Relaxed structures from a DFT study of interstitial He at the coherent twin boundary on (111) in Ge (Fd-3m)

They can include metastable forms, forms that only their symmetry keeps from distorting, and reference structures, such as a clean host or a free molecule. Many lattices were held, and may come from another functional. Learned potentials proposed many of the starting structures, and made any amorphous part.

A periodic cell with the fault and a point defect at one site (240 Ge and 1 He atoms), relaxed in r2SCAN:
241
Lattice="12.0491 -6.9566 0 0 13.9131 0 0 0 32.8123" pbc="T T T"
Ge 6.026 -3.477 2.446
Ge 10.041 -3.476 2.443
Ge 0.001 0 2.445
Ge 4.019 0.001 2.446
Ge 8.034 0.002 2.446
Ge 2.01 3.48 2.446
Ge 6.028 3.481 2.443
Ge 10.043 3.479 2.446
Ge 0.001 6.957 2.445
Ge 4.018 6.957 2.446
Ge 8.035 6.958 2.446
Ge 2.01 10.434 2.444
Ge 8.035 -4.636 3.264
Ge 2.011 -1.161 3.259
Ge 6.027 -1.158 3.264
Ge 10.043 -1.158 3.264
Ge 0 2.321 3.259
Ge 4.021 2.322 3.259
Ge 8.035 2.321 3.264
Ge 2.01 5.799 3.263
Ge 6.027 5.799 3.264
Ge 10.043 5.798 3.264
Ge 0.002 9.276 3.263
Ge 4.019 9.276 3.264
Ge 8.032 -4.637 5.72
Ge 12.044 -4.634 5.712
Ge 6.026 -1.159 5.719
Ge 10.041 -1.157 5.719
Ge 4.022 2.323 5.713
Ge 8.033 2.321 5.72
Ge 2.007 5.799 5.719
Ge 6.024 5.797 5.719
Ge 10.041 5.797 5.719
Ge 0 9.275 5.719
Ge 4.017 9.276 5.72
Ge 2.009 12.748 5.713
Ge 10.04 -5.797 6.541
Ge 4.019 -2.318 6.541
Ge 8.035 -2.318 6.543
Ge 2.009 1.161 6.511
Ge 6.027 1.16 6.541
Ge 10.041 1.162 6.542
Ge 0 4.64 6.54
Ge 4.016 4.64 6.541
Ge 8.033 4.64 6.543
Ge 2.009 8.117 6.543
Ge 6.026 8.117 6.542
Ge 0 11.595 6.54
Ge 10.039 -5.793 9.019
Ge 8.031 -2.316 9.022
Ge 12.046 -2.317 9.019
Ge 2.01 1.16 8.973
Ge 6.028 1.163 9.02
Ge 10.041 1.161 9.021
Ge 4.02 4.64 9.02
Ge 8.036 4.641 9.022
Ge 2.009 8.114 9.022
Ge 6.026 8.117 9.021
Ge 0.001 11.591 9.019
Ge 4.017 11.592 9.02
Ge 8.03 -4.635 9.843
Ge 12.042 -4.633 9.839
Ge 6.022 -1.158 9.845
Ge 10.039 -1.157 9.843
Ge 4.023 2.324 9.839
Ge 8.035 2.322 9.843
Ge 2.007 5.795 9.844
Ge 6.026 5.799 9.844
Ge 10.044 5.799 9.844
Ge 0 9.273 9.843
Ge 4.016 9.273 9.844
Ge 2.007 12.747 9.839
He 2.009 1.159 11.486
Ge 12.01 -4.613 12.316
Ge 6.028 -1.159 12.302
Ge 10.037 -1.151 12.299
Ge 4.056 2.343 12.317
Ge 8.042 2.322 12.3
Ge 12.046 2.313 12.299
Ge 2.009 5.8 12.302
Ge 6.03 5.805 12.3
Ge 10.041 5.798 12.301
Ge 4.021 9.269 12.3
Ge 8.026 9.277 12.3
Ge 2.009 12.708 12.316
Ge 10.014 -3.462 13.131
Ge 4.023 -0.004 13.124
Ge 8.031 0.005 13.12
Ge 12.047 -0.002 13.12
Ge 2.008 3.486 13.124
Ge 6.051 3.494 13.13
Ge 10.045 3.48 13.12
Ge 4.018 6.954 13.12
Ge 8.035 6.961 13.12
Ge 12.044 6.954 13.124
Ge 2.008 10.405 13.131
Ge 6.021 10.435 13.12
Ge 12.048 -6.957 15.579
Ge 6.025 -3.478 15.579
Ge 10.037 -3.475 15.587
Ge 4.019 -0.001 15.579
Ge 8.033 0.002 15.579
Ge 2.009 3.482 15.579
Ge 6.03 3.482 15.587
Ge 10.042 3.479 15.579
Ge 0 6.957 15.578
Ge 4.018 6.957 15.579
Ge 8.034 6.959 15.579
Ge 2.009 10.43 15.587
Ge 10.041 -5.796 16.399
Ge 4.016 -2.319 16.399
Ge 8.029 -2.316 16.402
Ge 2.008 1.16 16.395
Ge 6.025 1.16 16.399
Ge 10.041 1.16 16.397
Ge -0.001 4.639 16.399
Ge 4.017 4.639 16.399
Ge 8.036 4.641 16.402
Ge 2.008 8.112 16.402
Ge 6.025 8.116 16.398
Ge 0 11.594 16.399
Ge 10.041 -5.797 18.857
Ge 4.016 -2.319 18.857
Ge 8.031 -2.318 18.859
Ge 2.009 1.16 18.853
Ge 6.026 1.16 18.857
Ge 10.041 1.159 18.856
Ge 0 4.638 18.857
Ge 4.018 4.637 18.857
Ge 8.035 4.639 18.859
Ge 2.009 8.114 18.859
Ge 6.025 8.116 18.856
Ge 0.001 11.594 18.857
Ge 8.032 -4.638 19.675
Ge 2.008 -1.159 19.673
Ge 6.023 -1.159 19.676
Ge 10.04 -1.16 19.674
Ge 0 2.319 19.673
Ge 4.016 2.318 19.673
Ge 8.033 2.318 19.674
Ge 2.008 5.795 19.675
Ge 6.025 5.797 19.674
Ge 10.042 5.797 19.676
Ge 0 9.275 19.674
Ge 4.016 9.274 19.674
Ge 8.034 -4.638 22.13
Ge 2.009 -1.16 22.129
Ge 6.025 -1.159 22.131
Ge 10.042 -1.16 22.13
Ge 0.001 2.318 22.129
Ge 4.017 2.318 22.129
Ge 8.034 2.318 22.13
Ge 2.009 5.796 22.13
Ge 6.026 5.797 22.13
Ge 10.043 5.797 22.131
Ge 0.001 9.275 22.129
Ge 4.017 9.275 22.13
Ge 6.024 -3.479 22.951
Ge 10.041 -3.479 22.951
Ge 0.001 -0.001 22.951
Ge 4.016 -0.001 22.952
Ge 8.033 -0.001 22.952
Ge 2.009 3.477 22.952
Ge 6.025 3.477 22.95
Ge 10.041 3.477 22.951
Ge 0 6.955 22.951
Ge 4.017 6.955 22.951
Ge 8.033 6.956 22.952
Ge 2.008 10.434 22.951
Ge 6.024 -3.479 25.429
Ge 10.041 -3.479 25.429
Ge 0 -0.001 25.429
Ge 4.016 -0.001 25.43
Ge 8.032 -0.001 25.43
Ge 2.008 3.477 25.43
Ge 6.024 3.477 25.429
Ge 10.041 3.478 25.43
Ge 0 6.956 25.429
Ge 4.016 6.956 25.43
Ge 8.032 6.956 25.43
Ge 2.008 10.434 25.43
Ge 8.033 -4.638 26.251
Ge 2.009 -1.16 26.252
Ge 6.025 -1.16 26.251
Ge 10.042 -1.16 26.251
Ge 0 2.318 26.251
Ge 4.017 2.319 26.251
Ge 8.033 2.319 26.251
Ge 2.009 5.797 26.251
Ge 6.025 5.797 26.251
Ge 10.042 5.797 26.251
Ge 0 9.275 26.251
Ge 4.017 9.275 26.251
Ge 8.033 -4.638 28.706
Ge 2.008 -1.16 28.707
Ge 6.024 -1.159 28.706
Ge 10.041 -1.16 28.706
Ge 0 2.319 28.706
Ge 4.016 2.319 28.707
Ge 8.033 2.319 28.706
Ge 2.008 5.797 28.706
Ge 6.025 5.797 28.706
Ge 10.041 5.797 28.706
Ge 0 9.275 28.706
Ge 4.016 9.275 28.706
Ge 10.042 -5.797 29.524
Ge 4.017 -2.319 29.524
Ge 8.033 -2.318 29.523
Ge 2.009 1.16 29.524
Ge 6.025 1.16 29.524
Ge 10.042 1.16 29.524
Ge 0.001 4.638 29.524
Ge 4.017 4.638 29.524
Ge 8.034 4.638 29.523
Ge 2.009 8.116 29.523
Ge 6.025 8.116 29.524
Ge 0 11.594 29.524
Ge 10.042 -5.796 31.982
Ge 4.018 -2.318 31.982
Ge 8.034 -2.317 31.981
Ge 2.01 1.161 31.982
Ge 6.026 1.161 31.982
Ge 10.043 1.16 31.982
Ge 0.001 4.639 31.982
Ge 4.018 4.639 31.982
Ge 8.035 4.639 31.981
Ge 2.01 8.117 31.981
Ge 6.026 8.117 31.982
Ge 0.001 11.595 31.982
Ge 6.028 -3.477 32.8
Ge 10.042 -3.477 32.799
Ge 0.003 0.001 32.799
Ge 4.019 0.001 32.8
Ge 8.035 0.002 32.801
Ge 2.01 3.48 32.8
Ge 6.028 3.481 32.798
Ge 10.043 3.48 32.8
Ge 0.003 6.958 32.8
Ge 4.019 6.958 32.8
Ge 8.035 6.958 32.801
Ge 2.01 10.435 32.799

A periodic cell with the fault and a point defect at one site (240 Ge and 1 He atoms), relaxed in r2SCAN:
241
Lattice="12.0491 -6.9566 0 0 13.9131 0 0 0 32.8123" pbc="T T T"
Ge 6.02 -3.476 2.443
Ge 10.042 -3.479 2.449
Ge 4.016 0 2.449
Ge 8.033 0 2.448
Ge 2.008 3.478 2.448
Ge 6.03 3.481 2.443
Ge 10.042 3.48 2.449
Ge 0 6.952 2.443
Ge 4.017 6.957 2.447
Ge 8.034 6.957 2.449
Ge 2.008 10.436 2.449
Ge 0.001 0 2.453
Ge 8.028 -4.633 3.256
Ge 2.009 -1.159 3.273
Ge 6.025 -1.158 3.266
Ge 10.041 -1.16 3.266
Ge 0.001 2.319 3.273
Ge 4.023 2.323 3.256
Ge 8.035 2.32 3.266
Ge 2.01 5.797 3.265
Ge 6.026 5.799 3.266
Ge 10.042 5.798 3.273
Ge 0.001 9.27 3.257
Ge 4.016 9.276 3.266
Ge 8.012 -4.626 5.709
Ge 2.007 -1.159 5.73
Ge 6.022 -1.157 5.722
Ge 10.04 -1.163 5.722
Ge 0 2.317 5.73
Ge 4.036 2.33 5.709
Ge 8.036 2.319 5.722
Ge 2.009 5.794 5.721
Ge 6.026 5.799 5.722
Ge 10.042 5.798 5.73
Ge 0 9.252 5.71
Ge 4.013 9.275 5.722
Ge 10.008 -5.777 6.538
Ge 4.017 -2.319 6.544
Ge 8.029 -2.314 6.545
Ge 2.042 1.179 6.538
Ge 6.031 1.161 6.545
Ge 10.04 1.154 6.545
Ge 0.001 4.638 6.545
Ge 4.021 4.642 6.544
Ge 8.033 4.638 6.545
Ge 2.01 8.11 6.544
Ge 6.02 8.117 6.545
Ge 0 11.556 6.538
He 0.001 13.911 7.781
Ge 10.009 -5.778 9.03
Ge 4.017 -2.319 9.024
Ge 8.03 -2.315 9.024
Ge 2.042 1.178 9.03
Ge 6.031 1.161 9.024
Ge 10.04 1.153 9.025
Ge 0.001 4.637 9.024
Ge 4.021 4.641 9.024
Ge 8.034 4.638 9.024
Ge 2.01 8.11 9.024
Ge 6.019 8.117 9.024
Ge 0.001 11.556 9.03
Ge 2.006 -1.159 9.839
Ge 6.022 -1.157 9.846
Ge 10.04 -1.164 9.847
Ge 0 2.317 9.839
Ge 8.036 2.319 9.846
Ge 2.009 5.793 9.846
Ge 6.026 5.799 9.846
Ge 10.042 5.798 9.838
Ge 4.012 9.275 9.846
Ge 8.013 -4.627 9.858
Ge 4.036 2.329 9.858
Ge 0 9.253 9.858
Ge 8.029 -4.635 12.311
Ge 2.009 -1.159 12.296
Ge 6.026 -1.158 12.302
Ge 10.042 -1.16 12.303
Ge 0.001 2.319 12.296
Ge 4.022 2.322 12.311
Ge 8.035 2.319 12.302
Ge 2.01 5.796 12.302
Ge 6.026 5.798 12.302
Ge 10.042 5.798 12.296
Ge 0.001 9.27 12.311
Ge 4.016 9.275 12.302
Ge 6.021 -3.476 13.124
Ge 10.042 -3.479 13.12
Ge 0 0 13.116
Ge 4.016 -0.001 13.119
Ge 8.034 0 13.121
Ge 2.008 3.477 13.119
Ge 6.029 3.48 13.124
Ge 10.042 3.479 13.119
Ge 0.001 6.952 13.124
Ge 4.017 6.956 13.121
Ge 8.034 6.956 13.119
Ge 2.009 10.436 13.119
Ge 6.024 -3.477 15.581
Ge 10.042 -3.478 15.578
Ge 0.001 0 15.575
Ge 4.016 0 15.578
Ge 8.034 0 15.579
Ge 2.008 3.478 15.578
Ge 6.027 3.479 15.581
Ge 10.042 3.479 15.578
Ge 0.001 6.954 15.581
Ge 4.017 6.957 15.579
Ge 8.034 6.956 15.578
Ge 2.009 10.436 15.578
Ge 10.041 -5.797 16.396
Ge 4.015 -2.318 16.399
Ge 8.033 -2.319 16.397
Ge 2.008 1.159 16.396
Ge 6.024 1.159 16.396
Ge 10.041 1.16 16.397
Ge 0 4.636 16.399
Ge 4.016 4.637 16.396
Ge 8.034 4.638 16.399
Ge 2.009 8.116 16.396
Ge 6.025 8.116 16.397
Ge 0 11.595 16.396
Ge 10.042 -5.797 18.855
Ge 4.016 -2.319 18.856
Ge 8.034 -2.319 18.855
Ge 2.008 1.159 18.854
Ge 6.025 1.159 18.855
Ge 10.042 1.16 18.855
Ge 0.001 4.637 18.857
Ge 4.017 4.638 18.855
Ge 8.034 4.638 18.856
Ge 2.009 8.116 18.855
Ge 6.025 8.116 18.855
Ge 0 11.595 18.855
Ge 8.033 -4.639 19.673
Ge 2.008 -1.159 19.673
Ge 6.025 -1.16 19.673
Ge 10.041 -1.16 19.673
Ge 0 2.318 19.673
Ge 4.016 2.318 19.672
Ge 8.032 2.318 19.673
Ge 2.008 5.797 19.673
Ge 6.024 5.797 19.673
Ge 10.041 5.797 19.673
Ge 0 9.276 19.673
Ge 4.016 9.275 19.673
Ge 8.034 -4.638 22.129
Ge 2.009 -1.159 22.129
Ge 6.025 -1.159 22.129
Ge 10.041 -1.159 22.129
Ge 0.001 2.319 22.129
Ge 4.017 2.319 22.128
Ge 8.033 2.319 22.129
Ge 2.009 5.798 22.129
Ge 6.025 5.797 22.129
Ge 10.042 5.797 22.129
Ge 0.001 9.276 22.129
Ge 4.017 9.276 22.129
Ge 6.024 3.478 22.95
Ge 6.024 -3.479 22.95
Ge 10.041 -3.479 22.951
Ge 0 0 22.95
Ge 4.016 0 22.95
Ge 8.032 0 22.951
Ge 2.008 3.478 22.95
Ge 10.04 3.478 22.951
Ge 0 6.957 22.95
Ge 4.016 6.956 22.951
Ge 8.032 6.956 22.951
Ge 2.008 10.435 22.951
Ge 6.024 -3.479 25.429
Ge 10.04 -3.479 25.43
Ge -0.001 -0.001 25.428
Ge 4.016 -0.001 25.43
Ge 8.032 0 25.43
Ge 2.007 3.478 25.429
Ge 6.024 3.478 25.429
Ge 10.04 3.478 25.43
Ge -0.001 6.957 25.429
Ge 4.016 6.956 25.43
Ge 8.032 6.956 25.43
Ge 2.008 10.434 25.43
Ge 8.033 -4.638 26.252
Ge 2.008 -1.159 26.251
Ge 6.025 -1.16 26.251
Ge 10.041 -1.159 26.251
Ge 0 2.318 26.251
Ge 4.017 2.319 26.251
Ge 8.033 2.319 26.251
Ge 2.008 5.797 26.251
Ge 6.025 5.797 26.251
Ge 10.042 5.797 26.251
Ge 0 9.276 26.252
Ge 4.017 9.275 26.251
Ge 8.032 -4.638 28.708
Ge 2.007 -1.159 28.706
Ge 6.024 -1.159 28.707
Ge 10.04 -1.159 28.707
Ge -0.001 2.319 28.706
Ge 4.015 2.318 28.707
Ge 8.032 2.319 28.707
Ge 2.007 5.797 28.706
Ge 6.024 5.797 28.707
Ge 10.04 5.798 28.707
Ge -0.001 9.276 28.708
Ge 4.015 9.275 28.707
Ge 10.041 -5.797 29.526
Ge 4.015 -2.318 29.523
Ge 8.033 -2.319 29.525
Ge 2.007 1.159 29.525
Ge 6.024 1.16 29.524
Ge 10.041 1.16 29.525
Ge 0 4.637 29.523
Ge 4.016 4.638 29.524
Ge 8.033 4.638 29.524
Ge 2.008 8.116 29.525
Ge 6.024 8.116 29.525
Ge 0 11.595 29.526
Ge 10.041 -5.797 31.985
Ge 4.014 -2.317 31.981
Ge 8.032 -2.318 31.983
Ge 2.007 1.16 31.984
Ge 6.024 1.16 31.983
Ge 10.041 1.16 31.984
Ge -0.001 4.636 31.98
Ge 4.016 4.638 31.983
Ge 8.034 4.64 31.982
Ge 2.008 8.116 31.983
Ge 6.024 8.116 31.983
Ge 0 11.596 31.985
Ge 6.022 -3.476 32.798
Ge 10.041 -3.477 32.802
Ge 0.001 0.001 32.806
Ge 4.016 0.001 32.802
Ge 8.033 0.001 32.802
Ge 2.008 3.479 32.802
Ge 6.028 3.48 32.798
Ge 10.042 3.48 32.803
Ge 0.001 6.954 32.798
Ge 4.017 6.957 32.801
Ge 8.033 6.958 32.803
Ge 2.008 10.436 32.802

A periodic cell with the fault and a point defect at one site (240 Ge and 1 He atoms), relaxed in r2SCAN:
241
Lattice="12.0491 -6.9566 0 0 13.9131 0 0 0 32.8123" pbc="T T T"
Ge 6.03 -3.481 2.448
Ge 10.047 -3.482 2.448
Ge 0.006 -0.002 2.449
Ge 4.021 -0.001 2.449
Ge 8.034 0 2.443
Ge 6.029 3.475 2.45
Ge 10.046 3.476 2.447
Ge 0.007 6.952 2.449
Ge 4.02 6.954 2.448
Ge 8.042 6.957 2.442
Ge 2.013 10.427 2.443
Ge 2.013 3.475 2.452
Ge 8.039 -4.639 3.266
Ge 6.029 -1.162 3.265
Ge 10.042 -1.159 3.256
Ge 0.006 2.317 3.273
Ge 4.022 2.317 3.275
Ge 8.039 2.317 3.266
Ge 2.015 5.794 3.273
Ge 6.035 5.798 3.255
Ge 10.048 5.795 3.265
Ge 0.005 9.272 3.265
Ge 4.023 9.272 3.266
Ge 2.014 12.745 3.256
Ge 8.04 -4.638 5.722
Ge 6.026 -1.163 5.722
Ge 10.027 -1.152 5.708
Ge 0.007 2.315 5.729
Ge 4.021 2.316 5.732
Ge 8.036 2.319 5.722
Ge 2.014 5.792 5.73
Ge 6.049 5.806 5.708
Ge 10.05 5.795 5.721
Ge 0.004 9.269 5.721
Ge 4.022 9.269 5.722
Ge 2.014 12.728 5.708
Ge 10.047 -5.8 6.544
Ge 8.034 -2.32 6.544
Ge 12.022 -2.303 6.537
Ge 2.015 1.118 6.538
Ge 6.032 1.156 6.544
Ge 10.043 1.16 6.543
Ge 8.044 4.638 6.544
Ge 4.056 4.655 6.538
Ge 2.014 8.113 6.544
Ge 6.034 8.117 6.544
Ge 0.005 11.586 6.543
Ge 4.023 11.586 6.544
He 2.016 3.473 7.783
Ge 10.047 -5.799 9.023
Ge 8.033 -2.319 9.023
Ge 12.021 -2.303 9.029
Ge 2.015 1.119 9.03
Ge 6.032 1.156 9.023
Ge 10.043 1.161 9.023
Ge 8.044 4.638 9.023
Ge 4.055 4.656 9.029
Ge 2.013 8.113 9.023
Ge 6.034 8.118 9.023
Ge 0.005 11.587 9.023
Ge 4.023 11.586 9.023
Ge 8.04 -4.637 9.846
Ge 6.026 -1.162 9.846
Ge 0.007 2.316 9.838
Ge 4.021 2.317 9.836
Ge 8.036 2.32 9.846
Ge 2.012 5.793 9.838
Ge 10.049 5.795 9.845
Ge 0.003 9.27 9.845
Ge 4.022 9.269 9.846
Ge 10.026 -1.151 9.859
Ge 6.049 5.806 9.859
Ge 2.013 12.729 9.859
Ge 8.037 -4.638 12.302
Ge 6.028 -1.161 12.302
Ge 10.04 -1.158 12.311
Ge 0.005 2.317 12.295
Ge 4.021 2.318 12.293
Ge 8.037 2.318 12.302
Ge 2.013 5.795 12.295
Ge 6.034 5.798 12.311
Ge 10.047 5.795 12.301
Ge 0.004 9.272 12.301
Ge 4.022 9.272 12.302
Ge 2.013 12.746 12.311
Ge 6.028 -3.48 13.12
Ge 10.046 -3.481 13.119
Ge 0.004 -0.001 13.119
Ge 4.02 0 13.118
Ge 8.033 0.001 13.124
Ge 2.012 3.476 13.115
Ge 6.028 3.476 13.118
Ge 10.045 3.476 13.12
Ge 0.005 6.954 13.119
Ge 4.019 6.953 13.119
Ge 8.041 6.957 13.124
Ge 2.012 10.428 13.124
Ge 6.027 -3.479 15.579
Ge 10.044 -3.48 15.578
Ge 0.003 -0.001 15.578
Ge 4.019 0 15.577
Ge 8.034 0 15.581
Ge 2.012 3.477 15.574
Ge 6.027 3.477 15.577
Ge 10.045 3.477 15.578
Ge 0.004 6.955 15.578
Ge 4.019 6.955 15.577
Ge 8.038 6.956 15.581
Ge 2.012 10.431 15.581
Ge 10.045 -5.798 16.399
Ge 4.018 -2.32 16.396
Ge 8.035 -2.321 16.397
Ge 2.011 1.159 16.395
Ge 6.026 1.159 16.398
Ge 10.043 1.158 16.396
Ge 0.003 4.635 16.396
Ge 4.018 4.636 16.395
Ge 8.036 4.636 16.396
Ge 2.011 8.113 16.399
Ge 6.027 8.114 16.396
Ge 0.003 11.593 16.396
Ge 10.044 -5.798 18.856
Ge 4.019 -2.319 18.854
Ge 8.035 -2.32 18.855
Ge 2.011 1.159 18.854
Ge 6.027 1.159 18.856
Ge 10.044 1.158 18.854
Ge 0.003 4.637 18.854
Ge 4.019 4.637 18.854
Ge 8.035 4.637 18.854
Ge 2.011 8.114 18.856
Ge 6.026 8.115 18.855
Ge 0.002 11.594 18.854
Ge 8.034 -4.64 19.673
Ge 2.01 -1.16 19.672
Ge 6.026 -1.16 19.673
Ge 10.043 -1.161 19.672
Ge 0.002 2.318 19.673
Ge 4.018 2.318 19.673
Ge 8.035 2.317 19.672
Ge 2.01 5.795 19.673
Ge 6.026 5.796 19.672
Ge 10.043 5.796 19.672
Ge 0.002 9.275 19.672
Ge 4.018 9.275 19.673
Ge 8.037 -4.639 22.129
Ge 2.013 -1.161 22.128
Ge 6.029 -1.161 22.129
Ge 10.046 -1.161 22.128
Ge 0.005 2.317 22.129
Ge 4.021 2.318 22.128
Ge 8.037 2.317 22.128
Ge 2.013 5.795 22.129
Ge 6.029 5.796 22.128
Ge 10.045 5.796 22.128
Ge 0.004 9.274 22.128
Ge 4.021 9.275 22.129
Ge 0.004 -0.002 22.95
Ge 6.029 3.476 22.949
Ge 0.004 6.954 22.95
Ge 6.028 -3.48 22.95
Ge 10.045 -3.48 22.95
Ge 4.02 -0.002 22.95
Ge 8.037 -0.002 22.95
Ge 2.012 3.476 22.951
Ge 10.044 3.476 22.95
Ge 4.02 6.955 22.95
Ge 8.036 6.955 22.95
Ge 2.011 10.433 22.95
Ge 6.028 -3.48 25.429
Ge 10.045 -3.48 25.429
Ge 0.004 -0.002 25.429
Ge 4.02 -0.002 25.429
Ge 8.037 -0.003 25.43
Ge 2.012 3.476 25.429
Ge 6.029 3.476 25.428
Ge 10.044 3.476 25.429
Ge 0.004 6.954 25.429
Ge 4.02 6.955 25.429
Ge 8.037 6.954 25.43
Ge 2.012 10.433 25.43
Ge 8.038 -4.639 26.251
Ge 2.013 -1.161 26.252
Ge 6.029 -1.161 26.251
Ge 10.046 -1.161 26.252
Ge 0.005 2.318 26.251
Ge 4.022 2.318 26.251
Ge 8.038 2.317 26.251
Ge 2.013 5.796 26.251
Ge 6.029 5.795 26.251
Ge 10.046 5.796 26.251
Ge 0.005 9.274 26.251
Ge 4.021 9.274 26.251
Ge 8.036 -4.64 28.707
Ge 2.011 -1.161 28.707
Ge 6.028 -1.162 28.707
Ge 10.044 -1.162 28.707
Ge 0.004 2.317 28.706
Ge 4.019 2.317 28.706
Ge 8.036 2.316 28.707
Ge 2.012 5.794 28.706
Ge 6.028 5.795 28.707
Ge 10.044 5.795 28.707
Ge 0.003 9.273 28.707
Ge 4.019 9.273 28.707
Ge 10.046 -5.799 29.523
Ge 4.02 -2.321 29.525
Ge 8.037 -2.321 29.524
Ge 2.012 1.158 29.525
Ge 6.028 1.158 29.523
Ge 10.045 1.157 29.524
Ge 0.005 4.636 29.525
Ge 4.021 4.635 29.525
Ge 8.037 4.635 29.525
Ge 2.012 8.113 29.523
Ge 6.028 8.114 29.525
Ge 0.004 11.592 29.525
Ge 10.046 -5.799 31.981
Ge 4.02 -2.321 31.984
Ge 8.037 -2.321 31.983
Ge 2.011 1.158 31.984
Ge 6.027 1.158 31.981
Ge 10.045 1.156 31.983
Ge 0.005 4.635 31.984
Ge 4.02 4.635 31.984
Ge 8.036 4.635 31.983
Ge 2.012 8.112 31.981
Ge 6.028 8.114 31.983
Ge 0.003 11.592 31.984
Ge 6.029 -3.48 32.802
Ge 10.046 -3.481 32.802
Ge 0.004 -0.002 32.803
Ge 4.02 -0.001 32.802
Ge 8.035 -0.001 32.798
Ge 2.013 3.476 32.805
Ge 6.028 3.475 32.803
Ge 10.045 3.476 32.801
Ge 0.005 6.954 32.803
Ge 4.02 6.954 32.802
Ge 8.039 6.955 32.798
Ge 2.012 10.43 32.798
